Relaxed structures: CaHfO3/BaSn0.75Ti0.25O3 on SrHfO3(001)

Each layer is strained to the substrate's lattice, and an alloy is one ordered cell. In a superlattice, the layers' middles were held while the interfaces relaxed.

A superlattice of the two layers (Ba11Ca13Hf13O72Sn8Ti3), relaxed in r2SCAN:
120
Lattice="5.78 0 0 0 5.78 0 0 0 48.1546" pbc="T T T"
O 4.132 1.248 0.199
O 4.515 4.15 0.192
O 0.171 0.002 2.049
O 2.765 2.885 2.128
Ba 5.769 2.852 2.121
Ba 2.902 5.742 2.129
O 4.315 1.467 4.066
Ti 2.857 2.87 4.109
O 4.305 4.294 4.064
Sn 0.007 5.763 4.1
O 1.499 1.454 4.162
O 1.472 4.272 4.161
O 2.917 2.883 6.106
Ba 5.769 2.882 6.137
Ba 2.895 5.771 6.139
O 5.759 5.773 6.147
Sn 0 0 8.207
O 1.445 1.446 8.207
O 4.334 1.445 8.207
Sn 2.89 2.89 8.207
O 1.447 4.335 8.207
O 4.335 4.333 8.207
O 0 0 10.267
Ba 2.89 0 10.288
Ba 0 2.89 10.288
O 2.89 2.89 10.319
Sn 0 0 12.311
O 1.479 1.479 12.311
O 4.301 1.479 12.311
Ti 2.89 2.89 12.311
O 1.479 4.301 12.311
O 4.301 4.301 12.311
Ba 2.89 0 14.334
Ba 0 2.89 14.334
O 2.89 2.89 14.303
O 0 0 14.354
O 1.436 1.446 16.397
O 4.33 1.441 16.444
Sn 2.882 2.889 16.415
O 1.444 4.335 16.38
O 4.337 4.326 16.433
Sn 0.001 5.775 16.415
Ba 2.881 0.005 18.49
Ba 0.005 2.885 18.477
O 2.807 2.899 18.517
O 0.06 5.749 18.482
O 4.288 1.472 20.39
Sn 5.773 0.008 20.53
Ti 2.939 2.913 20.524
O 4.272 4.301 20.453
O 1.498 1.42 20.636
O 1.503 4.332 20.655
Ca 2.939 0.19 22.349
O 5.372 0.031 22.525
O 3.079 2.718 22.45
Ba 0.022 2.934 22.457
O 1.821 4.694 24.113
O 1.241 1.716 24.377
Hf 2.899 2.906 24.544
Hf 0.087 5.767 24.556
O 4.171 1.271 24.875
O 4.63 4.113 24.892
Ca 2.976 5.576 26.43
O 0.608 0.149 26.524
Ca 5.764 2.634 26.494
O 2.335 3.181 26.5
O 4.094 1.196 28.021
O 4.617 4.071 28.064
Hf 2.914 2.91 28.473
Hf 0.007 5.778 28.484
O 1.206 1.702 28.864
O 1.698 4.58 28.931
Ca 2.832 0.256 30.445
O 3.5 2.669 30.44
Ca 0.074 3.143 30.428
O 5.172 5.573 30.445
O 1.19 1.7 31.989
O 1.7 4.59 31.989
Hf 0 0 32.41
Hf 2.89 2.89 32.41
O 4.08 1.19 32.831
O 4.59 4.08 32.831
O 0.602 0.216 34.378
Ca 5.723 2.64 34.378
O 2.288 3.106 34.378
Ca 2.948 5.53 34.378
O 4.08 1.19 35.925
O 4.59 4.08 35.925
Hf 0 0 36.346
Hf 2.89 2.89 36.346
O 1.19 1.7 36.767
O 1.7 4.59 36.767
Ca 2.833 0.249 38.314
O 3.492 2.674 38.314
Ca 0.058 3.139 38.314
O 5.178 5.564 38.314
O 1.194 1.702 39.85
O 1.694 4.593 39.851
Hf 0.001 0.008 40.277
Hf 2.886 2.898 40.277
O 4.084 1.202 40.706
O 4.582 4.093 40.707
O 0.614 0.237 42.241
O 2.27 3.125 42.239
Ca 5.706 2.651 42.256
Ca 2.957 5.54 42.256
O 4.076 1.214 43.798
O 4.587 4.103 43.803
Hf 0.015 0.018 44.2
Hf 2.865 2.906 44.201
O 1.154 1.754 44.63
O 1.729 4.645 44.626
Ca 2.863 0.247 46.221
O 3.414 2.71 46.169
Ca 0.003 3.142 46.22
O 5.229 5.598 46.16
O 1.252 1.619 47.852
O 1.596 4.512 47.854
Sn 5.745 0.017 48.12
Hf 2.922 2.908 48.143
